Relaxed structures: C2 Ni5Ge3(100) on C2/c Y2SiO5(10-1)

2 cells of Ni5Ge3(100) on 1 of Y2SiO5(10-1), with [010] along [010]; the film is strained by +0.7% and −0.7% in the plane and +0.2% along its normal. The learned potential PET-MAD placed the film on the substrate, for up to three pairs of terminations. DFT then relaxed up to 6 Å on each side of the interface, with the rest of the substrate held and the rest of the film rigid, and the same atoms of each slab alone.

The interface (Ge36Ni60O80Si16Y32), relaxed in r2SCAN+rVV10:
224
Lattice="6.704 0 0 0 12.4875 0 0 0 48" pbc="T T F"
O 3.948 6.205 7.069
O 6.107 12.444 7.072
O 1.373 5.324 7.508
O 1.976 11.562 7.505
Y 5.904 5.537 7.656
Y 4.15 11.778 7.652
Si 2.784 5.902 8.137
Si 0.568 12.144 8.138
O 6 3.556 8.262
O 4.055 9.799 8.263
Y 1.461 3.179 8.77
Y 1.892 9.421 8.77
O 0.897 0.965 9.077
O 3.217 4.616 9.078
O 2.464 7.208 9.08
O 0.14 10.86 9.084
O 5.678 5.846 9.795
O 4.377 12.091 9.791
O 3.307 2.072 9.91
O 0.044 8.314 9.912
Y 4.96 3.655 10.189
Y 5.098 9.901 10.19
Si 3.933 0.823 10.742
O 0.611 3.321 10.7
Si 6.122 7.066 10.746
O 2.741 9.565 10.7
Y 0.798 1.146 11.367
Y 2.554 7.391 11.368
O 5.234 1.468 11.502
O 4.821 7.712 11.504
O 2.868 0.327 11.861
O 0.482 6.572 11.867
O 2.921 5.271 12.103
O 0.429 11.515 12.102
O 5.29 4.165 12.506
O 4.766 10.408 12.506
Y 0.849 4.43 12.578
Y 2.503 10.674 12.578
Si 3.963 4.789 13.25
Si 6.093 11.032 13.25
O 0.649 2.274 13.321
O 2.703 8.518 13.321
Y 5.062 1.943 13.801
Y 4.994 8.187 13.801
O 3.344 3.474 13.992
O 0.009 9.718 13.992
O 4.334 6.005 14.243
O 5.722 12.249 14.243
O 0.982 4.715 14.83
O 2.37 10.959 14.83
O 3.361 1.002 15.081
O 6.695 7.246 15.081
Y 1.642 2.533 15.272
Y 1.71 8.777 15.272
O 6.055 2.202 15.752
Si 0.611 5.932 15.823
O 4.001 8.446 15.752
Si 2.741 12.175 15.823
Y 5.855 0.046 16.495
Y 4.201 6.29 16.495
O 1.414 0.312 16.567
O 1.938 6.556 16.567
O 6.266 5.444 16.97
O 3.79 11.688 16.97
O 3.79 4.157 17.169
O 6.266 10.4 17.169
O 1.414 3.046 17.572
Y 5.855 3.311 17.644
O 1.938 9.289 17.572
Y 4.201 9.555 17.644
Si 2.741 3.669 18.316
Si 0.611 9.913 18.316
O 6.055 1.155 18.387
O 4.001 7.399 18.387
Y 1.642 0.824 18.867
Y 1.71 7.068 18.867
O 3.361 2.355 19.058
O 6.695 8.599 19.058
O 2.37 4.886 19.309
O 0.982 11.13 19.309
O 5.722 3.596 19.896
O 4.334 9.84 19.896
O 0.009 6.127 20.147
O 3.344 12.37 20.147
Y 5.062 1.414 20.338
Y 4.994 7.658 20.338
O 0.649 1.083 20.818
O 2.703 7.327 20.818
Si 6.093 4.812 20.889
Si 3.963 11.056 20.889
Y 2.525 5.172 21.582
O 4.78 5.458 21.638
Y 0.827 11.422 21.584
O 5.266 11.693 21.661
O 0.454 4.336 22.017
O 2.874 10.549 21.978
O 2.91 3.052 22.297
O 0.423 9.309 22.274
O 5.256 1.933 22.654
Y 0.83 2.217 22.668
O 4.787 8.191 22.678
Y 2.491 8.448 22.666
Si 3.983 2.623 23.448
Si 6.085 8.869 23.448
O 0.636 0.063 23.497
O 2.718 6.279 23.486
Y 5.043 6.07 23.952
Y 5.047 12.304 24.002
O 3.409 1.393 24.344
O 4.431 3.889 24.34
O 0.011 7.599 24.258
O 5.702 10.114 24.4
O 0.941 2.453 24.836
O 2.451 8.664 24.851
O 3.194 11.317 24.868
O 0.085 5.068 25.118
Y 1.544 0.341 25.445
Y 1.841 6.554 25.451
Si 2.762 9.993 25.68
Si 0.676 3.711 25.794
O 4.115 6.304 25.987
O 5.951 0.029 26.069
O 2.117 4.239 26.375
O 1.39 10.514 26.398
Y 4.386 4.219 26.565
Y 5.925 10.434 26.662
O 3.894 9.608 26.766
O 6.327 3.21 26.904
Ni 4.661 6.78 27.901
Ni 5.038 0.516 27.971
Ni 1.96 3.861 28.324
Ni 1.561 10.106 28.35
Ge 3.913 8.972 28.644
Ge 2.892 12.146 28.676
Ni 6.348 2.676 28.777
Ge 2.748 5.934 28.934
Ni 0.317 6.14 28.889
Ni 0.521 12.261 28.95
Ge 3.973 2.58 28.956
Ni 6.197 8.637 28.973
Ni 4.967 4.849 29.532
Ni 5.087 11.019 29.483
Ni 1.868 1.756 29.632
Ni 1.89 8.037 29.572
Ge 0.518 4.209 30.325
Ni 4.108 0.686 30.383
Ni 4.236 7.11 30.353
Ni 2.895 10.232 30.374
Ge 0.499 10.347 30.408
Ge 6.409 1.078 30.572
Ni 2.851 3.908 30.553
Ge 6.526 7.276 30.796
Ni 5.251 3.061 31.23
Ni 1.838 6.166 31.261
Ni 5.229 9.322 31.32
Ni 1.741 12.389 31.259
Ge 2.736 1.964 31.933
Ge 4.226 5.168 31.91
Ge 2.799 8.264 31.878
Ge 4.189 11.362 31.944
Ni 5.182 0.98 32.641
Ni 1.583 4.088 32.611
Ni 1.656 10.299 32.574
Ni 5.155 7.23 32.693
Ge 0.566 6.176 33.327
Ge 0.549 12.406 33.299
Ge 6.326 3.043 33.364
Ge 6.339 9.308 33.391
Ni 2.878 0.023 33.519
Ni 4.005 3.148 33.513
Ni 2.878 6.266 33.519
Ni 4.005 9.392 33.513
Ni 1.778 2.199 34.247
Ni 5.13 5.308 34.227
Ni 1.778 8.442 34.247
Ni 5.13 11.552 34.227
Ni 6.254 1.222 34.96
Ni 0.689 4.39 34.956
Ni 6.254 7.465 34.96
Ni 0.689 10.634 34.956
Ge 3.927 1.324 35.13
Ge 3.927 7.568 35.13
Ge 3.013 4.457 35.151
Ge 3.013 10.7 35.151
Ni 5.087 3.425 35.842
Ni 5.087 9.669 35.842
Ni 1.861 0.319 35.866
Ni 1.861 6.562 35.866
Ge 0.809 2.396 36.504
Ge 6.107 5.508 36.511
Ge 0.809 8.64 36.504
Ge 6.107 11.752 36.511
Ni 5.066 1.354 37.204
Ni 1.849 4.48 37.211
Ni 5.066 7.598 37.204
Ni 1.849 10.724 37.211
Ge 2.95 0.317 37.984
Ge 3.972 3.44 37.965
Ge 2.95 6.561 37.984
Ge 3.972 9.683 37.965
Ni 0.558 0.402 38.176
Ni 6.355 3.515 38.172
Ni 0.558 6.646 38.176
Ni 6.355 9.759 38.172
Ni 1.917 2.442 38.64
Ni 5.007 5.563 38.645
Ni 1.917 8.685 38.64
Ni 5.007 11.807 38.645
Ni 4.267 1.526 39.572
Ni 2.671 4.643 39.57
Ni 4.267 7.77 39.572
Ni 2.671 10.886 39.57
Ge 6.546 1.848 39.984
Ge 0.389 4.965 39.973
Ge 6.546 8.091 39.984
Ge 0.389 11.208 39.973
Ni 1.893 0.642 40.345
Ni 5.043 3.767 40.346
Ni 1.893 6.886 40.345
Ni 5.043 10.011 40.346
Ge 2.841 2.743 40.953
Ge 4.087 5.868 40.958
Ge 2.841 8.987 40.953
Ge 4.087 12.112 40.958
